Relaxed structures: Pnma CaTiO3(010) on I-4 Cu2ZnSnS4(100)

2 cells of CaTiO3(010) on 1 of Cu2ZnSnS4(100), with [100] along [010]; the film is strained by +0.4% and −0.9% in the plane and +0.3% along its normal. The learned potential PET-MAD placed the film on the substrate, for up to three pairs of terminations. DFT then relaxed up to 6 Å on each side of the interface, with the rest of the substrate held and the rest of the film rigid, and the same atoms of each slab alone.

The interface (20 Ca, 18 Cu, 60 O, 36 S, 9 Sn, 20 Ti and 9 Zn atoms), relaxed in r2SCAN+rVV10:
172
Lattice="5.3958 0 0 0 10.7689 0 0 0 57.6" pbc="T T F"
S 1.843 4.797 6.991
S 3.369 6.274 7.095
Sn 2.123 8.341 8.205
Zn 5.387 5.524 8.38
Cu 2.264 3.329 8.58
Cu 0.347 10.395 8.97
S 1.499 1.409 9.513
S 4.068 4.079 9.666
S 4.008 9.297 9.678
S 1.252 6.74 9.889
Cu 2.706 5.37 10.984
Zn 2.773 10.751 10.977
Sn 0.036 2.68 11.068
Cu 5.345 8.118 11.131
S 4.066 6.667 12.335
S 1.294 9.521 12.346
S 1.458 4.083 12.444
S 4.011 1.289 12.461
Cu 0 0 13.741
Cu 2.698 2.692 13.741
Zn 0 5.385 13.741
Sn 2.698 8.077 13.741
S 1.393 1.3 15.011
S 3.968 4.085 15.046
S 4.125 9.469 15.134
S 1.305 6.684 15.168
Zn 2.698 0 16.439
Sn 0 2.692 16.439
Cu 2.698 5.385 16.439
Cu 0 8.077 16.439
S 4.091 6.684 17.709
S 1.27 9.469 17.744
S 1.428 4.085 17.831
S 4.003 1.3 17.866
Cu 0 0 19.137
Cu 2.698 2.692 19.137
Zn 0 5.385 19.137
Sn 2.698 8.077 19.137
S 1.393 1.3 20.407
S 3.968 4.085 20.442
S 4.125 9.469 20.529
S 1.305 6.684 20.564
Zn 2.698 0 21.835
Sn 0 2.692 21.835
Cu 2.698 5.385 21.835
Cu 0 8.077 21.835
S 4.091 6.684 23.105
S 1.27 9.469 23.14
S 1.428 4.085 23.227
S 4.003 1.3 23.262
Cu 0 0 24.532
Cu 2.698 2.692 24.532
Zn 0 5.385 24.532
Sn 2.698 8.077 24.532
S 1.371 1.322 25.786
S 3.954 4.09 25.845
S 4.125 9.475 25.926
S 1.3 6.687 25.954
Sn 5.366 2.686 27.231
Zn 2.62 10.749 27.199
Cu 2.674 5.385 27.251
Cu 0.009 8.078 27.28
S 4.029 6.723 28.496
S 1.406 4.071 28.65
S 1.375 9.4 28.555
S 3.92 1.315 28.674
Cu 4.984 10.311 29.422
Zn 0.485 6.005 29.494
Cu 2.729 2.847 29.869
Sn 3.202 8.523 30.121
S 1.651 6.894 31.166
S 3.539 2.599 31.816
O 2.911 3.521 33.083
O 3.065 8.684 33.212
O 0.309 10.667 33.213
Ca 3.364 0.165 33.329
Ca 0.642 2.989 33.282
O 0.167 5.222 33.263
Ca 3.332 5.776 33.293
Ca 0.642 8.426 33.356
O 1.99 1.434 34.716
O 4.653 1.9 34.75
O 1.97 6.772 34.824
O 4.689 7.244 34.845
Ti 0.446 0.289 35.02
Ti 0.423 5.635 35.029
Ti 3.15 8.37 35.059
Ti 3.129 2.961 35.207
O 1.509 4.045 35.346
O 4.164 4.537 35.44
O 1.522 9.486 35.374
O 4.211 9.957 35.384
Ca 2.877 0.177 37.042
O 0.519 0.709 37.009
O 3.192 2.51 37.003
Ca 0.214 3.014 37.045
Ca 2.895 5.688 37.044
O 0.498 6.038 37.033
O 3.196 7.98 37.024
Ca 0.211 8.366 37.025
O 1.541 4.101 38.614
O 4.242 4.531 38.614
O 1.541 9.485 38.614
O 4.242 9.915 38.614
Ti 0.409 0.281 38.918
Ti 3.105 2.972 38.918
Ti 0.409 5.665 38.918
Ti 3.105 8.356 38.918
O 1.971 1.41 39.22
O 4.67 1.842 39.224
O 1.971 6.795 39.22
O 4.67 7.227 39.224
Ca 3.312 0.32 40.828
Ca 0.611 2.94 40.829
O 3.004 3.386 40.829
O 0.311 5.26 40.829
Ca 3.312 5.704 40.828
Ca 0.611 8.324 40.829
O 3.004 8.77 40.829
O 0.311 10.645 40.829
O 1.971 1.411 42.436
O 4.67 1.841 42.434
O 1.971 6.795 42.436
O 4.67 7.225 42.434
Ti 0.408 0.28 42.739
Ti 3.105 2.97 42.74
Ti 0.408 5.665 42.739
Ti 3.105 8.355 42.74
O 1.542 4.101 43.044
O 4.242 4.53 43.044
O 1.542 9.486 43.044
O 4.242 9.915 43.044
Ca 2.9 0.238 44.648
O 0.506 0.684 44.65
Ca 2.9 5.623 44.648
O 0.506 6.068 44.65
O 3.207 2.555 44.65
Ca 0.203 3.005 44.65
O 3.207 7.94 44.65
Ca 0.203 8.39 44.65
O 1.572 4.106 46.221
O 4.269 4.521 46.22
O 1.572 9.491 46.221
O 4.269 9.906 46.22
Ti 0.352 0.285 46.521
Ti 3.051 2.952 46.522
Ti 0.352 5.67 46.521
Ti 3.051 8.337 46.522
O 1.987 1.411 46.859
O 4.685 1.833 46.86
O 1.987 6.796 46.859
O 4.685 7.217 46.86
O 3.024 3.4 48.44
O 0.329 5.227 48.44
O 3.024 8.784 48.44
O 0.329 10.611 48.44
Ca 3.274 0.361 48.575
Ca 0.577 2.882 48.576
Ca 3.274 5.746 48.575
Ca 0.577 8.267 48.576
O 1.824 1.487 50.082
O 4.524 1.754 50.084
O 1.824 6.872 50.082
O 4.524 7.138 50.084
Ti 0.494 0.176 50.247
Ti 3.192 3.067 50.248
Ti 0.494 5.561 50.247
Ti 3.192 8.451 50.248
O 1.56 4.138 50.604
O 4.258 4.487 50.607
O 1.56 9.523 50.604
O 4.258 9.872 50.607

The strained slab of Pnma CaTiO3(010) alone (20 Ca, 60 O and 20 Ti atoms), relaxed in r2SCAN+rVV10:
100
Lattice="5.3958 0 0 0 10.7689 0 0 0 30.72" pbc="T T F"
O 2.978 3.33 6.655
O 0.281 5.337 6.655
O 2.979 8.711 6.655
O 0.281 10.719 6.655
Ca 3.35 0.194 6.863
Ca 0.652 3.086 6.864
Ca 3.35 5.581 6.864
Ca 0.652 8.468 6.864
O 2.006 1.385 8.285
O 4.704 1.894 8.284
O 2.006 6.769 8.287
O 4.704 7.279 8.287
Ti 0.456 0.298 8.516
Ti 3.154 2.982 8.517
Ti 0.456 5.683 8.518
Ti 3.154 8.366 8.517
O 1.487 4.08 8.824
O 4.186 4.584 8.824
O 1.488 9.464 8.824
O 4.185 9.969 8.824
Ca 2.902 0.27 10.505
O 0.499 0.69 10.47
O 3.197 2.589 10.47
Ca 0.203 3.009 10.506
Ca 2.902 5.655 10.506
O 0.499 6.075 10.471
O 3.197 7.974 10.47
Ca 0.202 8.395 10.505
O 1.542 4.115 12.065
O 4.242 4.545 12.066
O 1.542 9.5 12.065
O 4.242 9.93 12.066
Ti 0.41 0.296 12.37
Ti 3.105 2.987 12.369
Ti 0.41 5.68 12.37
Ti 3.105 8.371 12.369
O 1.972 1.425 12.672
O 4.671 1.857 12.675
O 1.972 6.809 12.672
O 4.671 7.241 12.675
Ca 3.313 0.335 14.28
Ca 0.612 2.954 14.281
O 3.004 3.4 14.28
O 0.311 5.275 14.28
Ca 3.313 5.719 14.28
Ca 0.612 8.339 14.281
O 3.004 8.785 14.28
O 0.311 10.659 14.28
O 1.971 1.425 15.888
O 4.67 1.856 15.886
O 1.971 6.81 15.888
O 4.67 7.24 15.886
Ti 0.408 0.295 16.19
Ti 3.106 2.985 16.192
Ti 0.408 5.679 16.19
Ti 3.106 8.369 16.192
O 1.543 4.116 16.496
O 4.242 4.545 16.495
O 1.543 9.5 16.496
O 4.242 9.93 16.495
Ca 2.9 0.253 18.1
O 0.507 0.698 18.101
O 3.207 2.57 18.102
Ca 0.203 3.02 18.102
Ca 2.9 5.637 18.1
O 0.507 6.083 18.101
O 3.207 7.955 18.102
Ca 0.203 8.404 18.102
O 1.572 4.121 19.672
O 4.27 4.536 19.672
O 1.572 9.505 19.672
O 4.27 9.921 19.672
Ti 0.353 0.3 19.973
Ti 3.052 2.967 19.974
Ti 0.353 5.685 19.973
Ti 3.052 8.351 19.974
O 1.988 1.426 20.311
O 4.686 1.847 20.312
O 1.988 6.81 20.311
O 4.686 7.232 20.312
O 3.025 3.414 21.892
O 0.329 5.242 21.892
O 3.025 8.799 21.892
O 0.329 10.626 21.892
Ca 3.275 0.376 22.026
Ca 0.577 2.897 22.027
Ca 3.275 5.761 22.026
Ca 0.577 8.281 22.027
O 1.825 1.502 23.534
O 4.525 1.768 23.536
O 1.825 6.886 23.534
O 4.525 7.153 23.536
Ti 0.494 0.191 23.699
Ti 3.193 3.081 23.7
Ti 0.494 5.575 23.699
Ti 3.193 8.466 23.7
O 1.561 4.153 24.056
O 4.258 4.502 24.059
O 1.561 9.538 24.056
O 4.258 9.886 24.059

The interface (20 Ca, 18 Cu, 60 O, 36 S, 9 Sn, 20 Ti and 9 Zn atoms), relaxed in r2SCAN+rVV10:
172
Lattice="5.3958 0 0 0 10.7689 0 0 0 57.6" pbc="T T F"
S 1.429 9.623 6.619
S 3.938 6.584 6.683
Sn 2.661 8.156 7.932
Cu 0.255 10.191 8.325
Zn 5.148 5.97 8.383
Cu 2.686 2.675 9.15
S 1.24 1.166 9.476
S 4.138 4.163 9.529
S 1.423 6.748 9.627
S 4.058 9.38 9.607
Cu 2.729 5.372 10.904
Cu 0.019 8.05 10.887
Zn 2.709 10.719 10.901
Sn 0.029 2.676 10.992
S 4.102 6.687 12.203
S 1.262 9.462 12.241
S 1.463 4.11 12.338
S 3.975 1.28 12.366
Cu 0 0 13.63
Cu 2.698 2.692 13.63
Zn 0 5.385 13.63
Sn 2.698 8.077 13.63
S 1.393 1.3 14.9
S 3.968 4.085 14.935
S 4.125 9.469 15.023
S 1.305 6.684 15.057
Zn 2.698 0 16.328
Sn 0 2.692 16.328
Cu 2.698 5.385 16.328
Cu 0 8.077 16.328
S 4.091 6.684 17.598
S 1.27 9.469 17.633
S 1.428 4.085 17.72
S 4.003 1.3 17.755
Cu 0 0 19.026
Cu 2.698 2.692 19.026
Zn 0 5.385 19.026
Sn 2.698 8.077 19.026
S 1.393 1.3 20.296
S 3.968 4.085 20.331
S 4.125 9.469 20.418
S 1.305 6.684 20.453
Zn 2.698 0 21.723
Sn 0 2.692 21.723
Cu 2.698 5.385 21.723
Cu 0 8.077 21.723
S 4.091 6.684 22.994
S 1.27 9.469 23.029
S 1.428 4.085 23.116
S 4.003 1.3 23.151
Cu 0 0 24.421
Cu 2.698 2.692 24.421
Zn 0 5.385 24.421
Sn 2.698 8.077 24.421
S 1.442 1.261 25.69
S 3.926 4.112 25.716
S 4.151 9.459 25.818
S 1.277 6.699 25.852
Sn 5.354 2.644 27.032
Cu 2.631 5.355 27.128
Cu 5.392 8.075 27.199
Zn 2.713 10.71 27.162
S 3.941 6.756 28.383
S 1.253 4.125 28.51
S 1.379 9.384 28.478
S 4.147 1.179 28.615
Cu 2.704 2.674 29.005
Zn 0.224 5.929 29.556
Cu 5.197 10.281 29.699
Sn 2.769 8.128 30.144
S 1.365 6.579 31.298
S 4.129 9.564 31.444
O 0.238 0.258 33.566
O 2.884 2.276 33.57
O 0.13 5.379 33.587
O 2.927 7.417 33.602
Ca 5.23 7.724 33.719
Ca 2.559 10.755 33.733
Ca 5.219 2.5 33.79
Ca 2.524 5.173 33.791
O 1.184 8.973 35.133
O 3.887 9.473 35.133
O 1.163 3.574 35.283
O 3.853 4.101 35.301
Ti 2.731 7.88 35.397
Ti 0.039 10.571 35.39
Ti 2.725 2.503 35.47
Ti 0.024 5.191 35.485
O 1.702 0.893 35.748
O 4.376 1.392 35.725
O 1.672 6.277 35.735
O 4.4 6.786 35.764
Ca 0.276 2.454 37.416
O 2.683 2.879 37.414
O 5.381 4.781 37.416
Ca 2.972 5.211 37.421
Ca 0.283 7.866 37.416
O 2.678 8.274 37.384
O 5.379 10.178 37.377
Ca 2.985 10.589 37.41
O 1.639 0.928 38.985
O 4.335 1.358 38.986
O 1.639 6.312 38.985
O 4.335 6.742 38.986
Ti 2.771 2.492 39.29
Ti 0.076 5.183 39.289
Ti 2.771 7.877 39.29
Ti 0.076 10.568 39.289
O 1.209 3.622 39.591
O 3.906 4.054 39.595
O 1.209 9.006 39.591
O 3.906 9.438 39.595
O 0.177 0.213 41.2
O 2.87 2.087 41.2
Ca 5.264 2.531 41.2
Ca 2.569 5.151 41.2
O 0.177 5.597 41.2
O 2.87 7.472 41.2
Ca 5.264 7.916 41.2
Ca 2.569 10.536 41.2
O 1.21 3.622 42.808
O 3.907 4.052 42.806
O 1.21 9.007 42.808
O 3.907 9.437 42.806
Ti 2.773 2.492 43.11
Ti 0.075 5.182 43.112
Ti 2.773 7.876 43.11
Ti 0.075 10.566 43.112
O 1.638 0.928 43.416
O 4.334 1.357 43.415
O 1.638 6.312 43.416
O 4.334 6.742 43.415
Ca 0.281 2.45 45.02
O 2.674 2.895 45.021
O 5.37 4.767 45.022
Ca 2.978 5.217 45.022
Ca 0.281 7.834 45.02
O 2.674 8.28 45.021
O 5.37 10.151 45.022
Ca 2.978 10.601 45.022
O 1.609 0.933 46.592
O 4.307 1.348 46.591
O 1.609 6.318 46.592
O 4.307 6.733 46.591
Ti 2.828 2.497 46.893
Ti 0.129 5.164 46.894
Ti 2.828 7.881 46.893
Ti 0.129 10.548 46.894
O 1.193 3.623 47.231
O 3.891 4.044 47.232
O 1.193 9.007 47.231
O 3.891 9.428 47.232
O 0.156 0.227 48.812
O 2.852 2.054 48.811
O 0.156 5.611 48.812
O 2.852 7.439 48.811
Ca 5.302 2.573 48.946
Ca 2.604 5.094 48.947
Ca 5.302 7.957 48.946
Ca 2.604 10.478 48.947
O 1.356 3.699 50.453
O 4.052 3.965 50.456
O 1.356 9.083 50.453
O 4.052 9.35 50.456
Ti 2.687 2.388 50.618
Ti 5.384 5.278 50.619
Ti 2.687 7.772 50.618
Ti 5.384 10.663 50.619
O 1.62 0.966 50.976
O 4.319 1.314 50.978
O 1.62 6.35 50.976
O 4.319 6.699 50.978

The interface (20 Ca, 18 Cu, 60 O, 36 S, 9 Sn, 20 Ti and 9 Zn atoms), relaxed in r2SCAN+rVV10:
172
Lattice="5.3958 0 0 0 10.7689 0 0 0 57.6" pbc="T T F"
S 1.843 4.797 7.18
S 3.369 6.274 7.284
Sn 2.123 8.341 8.394
Zn 5.387 5.524 8.57
Cu 2.264 3.329 8.77
Cu 0.347 10.395 9.159
S 1.499 1.409 9.702
S 4.068 4.079 9.855
S 4.008 9.297 9.867
S 1.252 6.74 10.078
Cu 2.706 5.37 11.173
Zn 2.773 10.751 11.166
Sn 0.036 2.68 11.258
Cu 5.345 8.118 11.321
S 4.066 6.667 12.525
S 1.294 9.521 12.535
S 1.458 4.083 12.634
S 4.011 1.289 12.651
Cu 0 0 13.93
Cu 2.698 2.692 13.93
Zn 0 5.385 13.93
Sn 2.698 8.077 13.93
S 1.393 1.3 15.201
S 3.968 4.085 15.235
S 4.125 9.469 15.323
S 1.305 6.684 15.358
Zn 2.698 0 16.628
Sn 0 2.692 16.628
Cu 2.698 5.385 16.628
Cu 0 8.077 16.628
S 4.091 6.684 17.899
S 1.27 9.469 17.933
S 1.428 4.085 18.021
S 4.003 1.3 18.056
Cu 0 0 19.326
Cu 2.698 2.692 19.326
Zn 0 5.385 19.326
Sn 2.698 8.077 19.326
S 1.393 1.3 20.597
S 3.968 4.085 20.631
S 4.125 9.469 20.719
S 1.305 6.684 20.754
Zn 2.698 0 22.024
Sn 0 2.692 22.024
Cu 2.698 5.385 22.024
Cu 0 8.077 22.024
S 4.091 6.684 23.294
S 1.27 9.469 23.329
S 1.428 4.085 23.417
S 4.003 1.3 23.451
Cu 0 0 24.722
Cu 2.698 2.692 24.722
Zn 0 5.385 24.722
Sn 2.698 8.077 24.722
S 1.368 1.328 25.966
S 3.97 4.073 26.036
S 1.294 6.688 26.14
S 4.114 9.488 26.113
Zn 2.619 0.009 27.383
Sn 0.002 2.689 27.438
Cu 2.684 5.391 27.406
Cu 5.375 8.066 27.436
S 4.042 6.694 28.664
S 1.332 9.416 28.684
S 1.434 4.107 28.828
S 3.912 1.339 28.898
Cu 4.967 10.318 29.604
Cu 3.05 3.145 29.972
Zn 0.17 5.684 30.021
Sn 3.164 8.511 30.177
S 4.511 4 31.343
S 1.451 7.055 31.314
O 4.15 4.554 32.875
O 4.426 9.976 33.019
O 1.71 9.671 33.094
O 1.491 4.451 33.18
Ti 0.202 2.994 33.327
Ti 2.894 0.247 33.37
Ti 2.588 5.897 33.365
Ti 0.125 8.492 33.354
O 1.469 1.67 33.494
O 4.145 1.833 33.539
O 4.126 7.238 33.481
O 1.42 7.095 34.076
Ca 0.051 0.445 35.082
Ca 2.784 3.061 35.05
O 2.969 0.019 35.179
O 0.129 3.445 35.173
O 3.03 5.354 35.186
Ca 5.345 5.776 35.162
Ca 2.804 8.477 35.207
O 0.095 8.926 35.207
O 1.266 1.51 36.784
O 3.953 1.967 36.812
O 1.273 6.897 36.823
O 3.983 7.327 36.824
Ti 2.923 0.425 37.139
Ti 0.209 3.065 37.097
Ti 2.902 5.774 37.095
Ti 0.215 8.442 37.103
O 1.707 4.207 37.372
O 4.412 4.64 37.419
O 1.71 9.597 37.37
O 4.385 10.034 37.432
Ca 0.37 0.357 38.996
O 2.763 0.803 38.997
O 0.063 2.675 38.997
Ca 3.067 3.125 38.998
Ca 0.37 5.742 38.996
O 2.763 6.187 38.997
O 0.063 8.059 38.997
Ca 3.067 8.509 38.998
O 1.728 4.22 40.603
O 4.424 4.65 40.604
O 1.728 9.604 40.603
O 4.424 10.034 40.604
Ti 2.86 0.4 40.907
Ti 0.165 3.091 40.907
Ti 2.86 5.785 40.907
Ti 0.165 8.476 40.907
O 1.298 1.53 41.209
O 3.995 1.962 41.213
O 1.298 6.914 41.209
O 3.995 7.346 41.213
Ca 5.353 0.439 42.818
Ca 2.658 3.059 42.818
O 0.266 3.505 42.818
O 2.959 5.38 42.818
Ca 5.353 5.824 42.818
Ca 2.658 8.443 42.818
O 0.266 8.889 42.818
O 2.959 10.764 42.818
O 1.299 1.53 44.426
O 3.996 1.96 44.424
O 1.299 6.915 44.426
O 3.996 7.345 44.424
Ti 2.862 0.4 44.728
Ti 0.164 3.09 44.73
Ti 2.862 5.784 44.728
Ti 0.164 8.474 44.73
O 1.727 4.22 45.034
O 4.423 4.65 45.033
O 1.727 9.605 45.034
O 4.423 10.034 45.033
Ca 0.361 0.379 46.593
O 2.77 0.793 46.618
O 0.071 2.697 46.618
Ca 3.059 3.108 46.595
Ca 0.361 5.764 46.593
O 2.77 6.177 46.618
O 0.071 8.082 46.618
Ca 3.059 8.493 46.595
O 1.78 4.189 48.274
O 4.479 4.686 48.275
O 1.78 9.573 48.274
O 4.479 10.071 48.275
Ti 2.818 0.402 48.579
Ti 0.121 3.086 48.581
Ti 2.818 5.786 48.579
Ti 0.121 8.471 48.581
O 1.274 1.497 48.804
O 3.972 1.993 48.806
O 1.274 6.881 48.804
O 3.972 7.377 48.806
Ca 5.324 0.298 50.227
Ca 2.627 3.19 50.23
Ca 5.324 5.683 50.227
Ca 2.627 8.574 50.23
O 2.99 0.065 50.436
O 0.295 3.427 50.437
O 2.99 5.449 50.436
O 0.295 8.812 50.437

The strained slab of Pnma CaTiO3(010) alone (20 Ca, 60 O and 20 Ti atoms), relaxed in r2SCAN+rVV10:
100
Lattice="5.3958 0 0 0 10.7689 0 0 0 30.72" pbc="T T F"
O 1.696 4.279 6.655
O 4.395 4.611 6.655
O 1.696 9.663 6.655
O 4.394 9.995 6.656
Ti 2.776 0.309 7.01
Ti 0.078 3.195 7.01
Ti 2.777 5.693 7.01
Ti 0.079 8.58 7.01
O 1.443 1.628 7.18
O 4.141 1.876 7.18
O 1.444 7.013 7.18
O 4.142 7.261 7.18
Ca 5.395 0.491 8.674
Ca 2.696 3.013 8.675
Ca 0 5.876 8.674
Ca 2.697 8.397 8.673
O 0.229 3.533 8.818
O 2.927 5.356 8.818
O 0.23 8.917 8.818
O 2.926 10.741 8.818
O 1.272 1.542 10.401
O 3.97 1.962 10.4
O 1.272 6.926 10.402
O 3.97 7.346 10.4
Ti 2.916 0.419 10.738
Ti 0.217 3.086 10.739
Ti 2.916 5.804 10.738
Ti 0.217 8.47 10.739
O 1.684 4.239 11.051
O 4.382 4.649 11.051
O 1.684 9.624 11.051
O 4.382 10.033 11.05
Ca 0.364 0.37 12.616
O 2.757 0.815 12.617
O 0.057 2.687 12.618
Ca 3.061 3.137 12.618
Ca 0.364 5.754 12.616
O 2.757 6.2 12.617
O 0.057 8.071 12.618
Ca 3.061 8.521 12.618
O 1.722 4.232 14.223
O 4.418 4.662 14.225
O 1.722 9.617 14.223
O 4.418 10.047 14.225
Ti 2.854 0.412 14.528
Ti 0.159 3.103 14.528
Ti 2.854 5.797 14.528
Ti 0.159 8.488 14.528
O 1.292 1.542 14.83
O 3.989 1.974 14.834
O 1.292 6.926 14.83
O 3.989 7.358 14.834
O 2.953 0.007 16.439
Ca 5.347 0.451 16.438
Ca 2.652 3.071 16.439
O 0.26 3.517 16.439
O 2.953 5.392 16.439
Ca 5.347 5.836 16.438
Ca 2.652 8.456 16.439
O 0.26 8.902 16.439
O 1.293 1.542 18.047
O 3.99 1.972 18.044
O 1.293 6.927 18.047
O 3.99 7.357 18.044
Ti 2.856 0.412 18.349
Ti 2.856 5.796 18.349
Ti 0.159 3.102 18.351
Ti 0.159 8.486 18.351
O 1.721 4.233 18.654
O 4.417 4.662 18.654
O 1.721 9.617 18.654
O 4.417 10.047 18.654
Ca 0.355 0.391 20.214
O 2.764 0.805 20.238
O 0.065 2.71 20.239
Ca 3.053 3.12 20.216
Ca 0.355 5.776 20.214
O 2.764 6.189 20.238
O 0.065 8.094 20.239
Ca 3.053 8.505 20.216
O 1.774 4.201 21.895
O 4.473 4.699 21.896
O 1.774 9.585 21.895
O 4.473 10.083 21.896
Ti 2.812 0.414 22.199
Ti 0.115 3.099 22.201
Ti 2.812 5.798 22.199
Ti 0.115 8.483 22.201
O 1.268 1.509 22.425
O 3.966 2.005 22.427
O 1.268 6.893 22.425
O 3.966 7.39 22.427
Ca 5.319 0.31 23.848
Ca 5.319 5.695 23.848
Ca 2.621 3.202 23.851
Ca 2.621 8.586 23.851
O 2.985 0.077 24.057
O 0.289 3.439 24.058
O 2.985 5.462 24.057
O 0.289 8.824 24.058
